Relaxed structures: P42/mnm GeO2(110) on P-4m2 CdZnTe2(100) [zincblende (110)]

3 cells of GeO2(110) on 2 of CdZnTe2(100), with [1-10] along [001]; the film is strained by +2.7% and +2.5% in the plane and −0.8% along its normal. The learned potential PET-MAD placed the film on the substrate, for up to three pairs of terminations. DFT then relaxed up to 6 Å on each side of the interface, with the rest of the substrate held and the rest of the film rigid, and the same atoms of each slab alone.

The interface (10 Cd, 36 Ge, 72 O, 20 Te and 10 Zn atoms), relaxed in r2SCAN+rVV10:
148
Lattice="0 6.3806 0 -8.861 0 0 0 0 53.76" pbc="T T F"
Te -6.65 4.465 7.145
Te -2.219 4.465 7.145
Cd -4.434 5.92 7.864
Cd -0.004 5.92 7.864
Te -4.434 1.747 9.51
Te -0.003 1.747 9.51
Zn -6.648 3.23 9.45
Zn -2.218 3.23 9.45
Cd -4.431 0 11.714
Cd 0 0 11.714
Te -6.646 4.653 11.714
Te -2.215 4.653 11.714
Te -4.431 1.727 13.929
Te 0 1.727 13.929
Zn -6.646 3.19 13.929
Zn -2.215 3.19 13.929
Cd -4.431 0 16.144
Cd 0 0 16.144
Te -6.646 4.653 16.144
Te -2.215 4.653 16.144
Te -4.431 1.727 18.36
Te 0 1.727 18.36
Zn -6.646 3.19 18.36
Zn -2.215 3.19 18.36
Cd -4.431 0 20.575
Cd 0 0 20.575
Te -6.646 4.653 20.575
Te -2.215 4.653 20.575
Te -8.835 1.769 22.753
Zn -2.252 3.133 22.752
Zn -6.579 3.18 22.769
Te -4.433 1.643 22.869
Te -2.228 4.712 24.885
Cd -8.85 6.34 24.865
Te -6.645 4.634 24.985
Cd -4.457 6.361 25.23
Zn -1.837 3.452 27.106
Te -0.059 1.574 27.151
Te -4.265 1.926 27.205
Zn -6.73 3.175 27.182
O -7 4.443 28.708
O -1.135 4.486 28.717
O -4.059 4.551 28.783
O -5.589 0.141 29.847
O -2.539 0.146 29.84
O -8.439 0.104 29.923
Ge -4.051 1.364 29.873
O -2.528 2.57 29.923
Ge -8.477 4.513 29.878
Ge -5.518 4.55 29.889
Ge -2.599 4.565 29.902
Ge -1.076 1.338 29.988
O -8.441 2.548 30.007
O -5.596 2.566 29.985
Ge -6.998 1.325 30.143
O -6.992 4.561 31.138
O -1.088 4.558 31.126
O -4.051 4.559 31.183
O -4.052 1.32 31.808
O -6.998 1.302 31.923
O -1.083 1.31 31.85
Ge -2.576 1.328 33.022
O -8.471 3.277 33.035
O -5.52 3.279 33.04
O -2.561 3.278 33.037
Ge -6.994 4.52 33.024
Ge -4.042 4.52 33.036
Ge -1.086 4.519 33.02
Ge -8.488 1.321 33.093
Ge -5.498 1.328 33.07
O -8.473 5.751 33.053
O -5.519 5.758 33.06
O -2.561 5.761 33.056
O -6.998 1.326 34.239
O -4.044 1.326 34.239
O -1.09 1.326 34.239
O -6.998 4.516 34.935
O -4.044 4.516 34.935
O -1.09 4.516 34.935
O -8.473 0.091 36.129
O -5.52 0.091 36.129
O -2.566 0.091 36.129
Ge -6.997 1.326 36.13
Ge -4.043 1.326 36.13
Ge -1.089 1.326 36.13
O -8.473 2.56 36.129
O -5.52 2.56 36.129
O -2.566 2.56 36.129
Ge -8.474 4.516 36.13
Ge -5.521 4.516 36.13
Ge -2.567 4.516 36.13
O -6.998 4.517 37.326
O -4.044 4.517 37.326
O -1.09 4.517 37.326
O -6.998 1.326 38.022
O -4.044 1.326 38.022
O -1.09 1.326 38.022
Ge -8.474 1.325 39.218
Ge -5.521 1.325 39.218
Ge -2.567 1.325 39.218
O -8.473 3.281 39.217
O -5.52 3.281 39.217
O -2.566 3.281 39.217
Ge -6.997 4.516 39.218
Ge -4.043 4.516 39.218
Ge -1.089 4.516 39.218
O -8.473 5.75 39.217
O -5.52 5.75 39.217
O -2.566 5.75 39.217
O -6.998 1.326 40.413
O -4.044 1.326 40.413
O -1.09 1.326 40.413
O -6.998 4.516 41.11
O -4.044 4.516 41.11
O -1.09 4.516 41.11
O -8.474 0.073 42.297
O -5.521 0.073 42.297
O -2.567 0.073 42.297
Ge -6.998 1.326 42.349
Ge -4.044 1.326 42.349
Ge -1.091 1.326 42.349
O -8.475 2.578 42.3
O -5.521 2.578 42.3
O -2.567 2.578 42.3
Ge -8.475 4.515 42.253
Ge -5.521 4.515 42.253
Ge -2.567 4.515 42.253
O -6.999 4.516 43.479
O -4.045 4.516 43.479
O -1.092 4.516 43.479
O -6.997 1.323 44.209
O -4.043 1.323 44.209
O -1.089 1.323 44.209
Ge -7.001 4.515 45.28
Ge -4.047 4.515 45.28
Ge -1.093 4.515 45.28
O -8.476 3.343 45.549
O -5.523 3.343 45.549
O -2.569 3.343 45.549
Ge -8.479 1.324 45.565
Ge -5.526 1.324 45.565
Ge -2.572 1.324 45.565
O -8.478 5.686 45.553
O -5.524 5.686 45.553
O -2.571 5.686 45.553
O -7.003 1.328 46.619
O -4.05 1.328 46.619
O -1.096 1.328 46.619

The strained slab of P42/mnm GeO2(110) alone (36 Ge and 72 O atoms), relaxed in r2SCAN+rVV10:
108
Lattice="0 6.3806 0 -8.861 0 0 0 0 32" pbc="T T F"
O -6.996 4.504 7.055
O -4.044 4.509 7.056
O -1.089 4.504 7.059
O -8.472 0.144 8.139
O -5.516 0.142 8.141
O -2.561 0.144 8.147
O -8.469 2.489 8.144
O -5.516 2.486 8.141
O -2.562 2.491 8.138
Ge -8.472 4.506 8.105
Ge -5.52 4.504 8.105
Ge -2.568 4.507 8.105
Ge -6.993 1.315 8.4
Ge -4.038 1.317 8.399
Ge -1.086 1.318 8.4
O -6.995 4.508 9.467
O -4.043 4.507 9.469
O -1.088 4.513 9.465
O -6.993 1.313 10.198
O -4.041 1.321 10.197
O -1.085 1.316 10.198
Ge -6.994 4.506 11.321
Ge -4.041 4.509 11.322
Ge -1.088 4.508 11.32
Ge -8.47 1.318 11.418
Ge -5.517 1.318 11.418
Ge -2.563 1.319 11.417
O -8.473 3.256 11.379
O -5.514 3.255 11.377
O -2.566 3.256 11.377
O -8.472 5.76 11.377
O -5.518 5.761 11.378
O -2.564 5.761 11.376
O -6.993 1.319 12.564
O -4.04 1.319 12.564
O -1.086 1.319 12.564
O -6.993 4.509 13.26
O -4.04 4.509 13.26
O -1.086 4.509 13.26
O -8.469 0.084 14.455
O -5.515 0.084 14.455
O -2.562 0.084 14.455
Ge -6.992 1.318 14.456
Ge -4.039 1.318 14.456
Ge -1.085 1.318 14.456
O -8.469 2.553 14.455
O -5.515 2.553 14.455
O -2.562 2.553 14.455
Ge -8.47 4.508 14.456
Ge -5.516 4.508 14.456
Ge -2.563 4.508 14.456
O -6.993 4.509 15.651
O -4.04 4.509 15.651
O -1.086 4.509 15.651
O -6.993 1.319 16.348
O -4.04 1.319 16.348
O -1.086 1.319 16.348
Ge -8.47 1.318 17.543
Ge -5.516 1.318 17.543
Ge -2.563 1.318 17.543
O -8.469 3.274 17.542
O -5.515 3.274 17.542
O -2.562 3.274 17.542
Ge -6.992 4.508 17.543
Ge -4.039 4.508 17.543
Ge -1.085 4.508 17.543
O -8.469 5.743 17.542
O -5.515 5.743 17.542
O -2.562 5.743 17.542
O -6.993 1.319 18.739
O -4.04 1.319 18.739
O -1.086 1.319 18.739
O -6.993 4.509 19.435
O -4.04 4.509 19.435
O -1.086 4.509 19.435
O -8.47 0.066 20.622
O -5.516 0.066 20.622
O -2.563 0.066 20.622
O -8.47 2.57 20.625
O -5.517 2.57 20.625
O -2.563 2.57 20.625
Ge -8.47 4.508 20.579
Ge -5.517 4.508 20.579
Ge -2.563 4.508 20.579
Ge -6.994 1.318 20.674
Ge -4.04 1.318 20.674
Ge -1.086 1.318 20.674
O -6.995 4.509 21.805
O -4.041 4.509 21.805
O -1.087 4.509 21.805
O -6.992 1.315 22.534
O -4.039 1.315 22.534
O -1.085 1.315 22.534
Ge -6.997 4.508 23.605
Ge -4.043 4.508 23.605
Ge -1.089 4.508 23.605
Ge -8.475 1.317 23.89
Ge -5.521 1.317 23.89
Ge -2.568 1.317 23.89
O -8.472 3.335 23.874
O -5.518 3.335 23.874
O -2.565 3.335 23.874
O -8.474 5.679 23.878
O -5.52 5.679 23.878
O -2.566 5.679 23.878
O -6.999 1.32 24.945
O -4.045 1.32 24.945
O -1.091 1.32 24.945
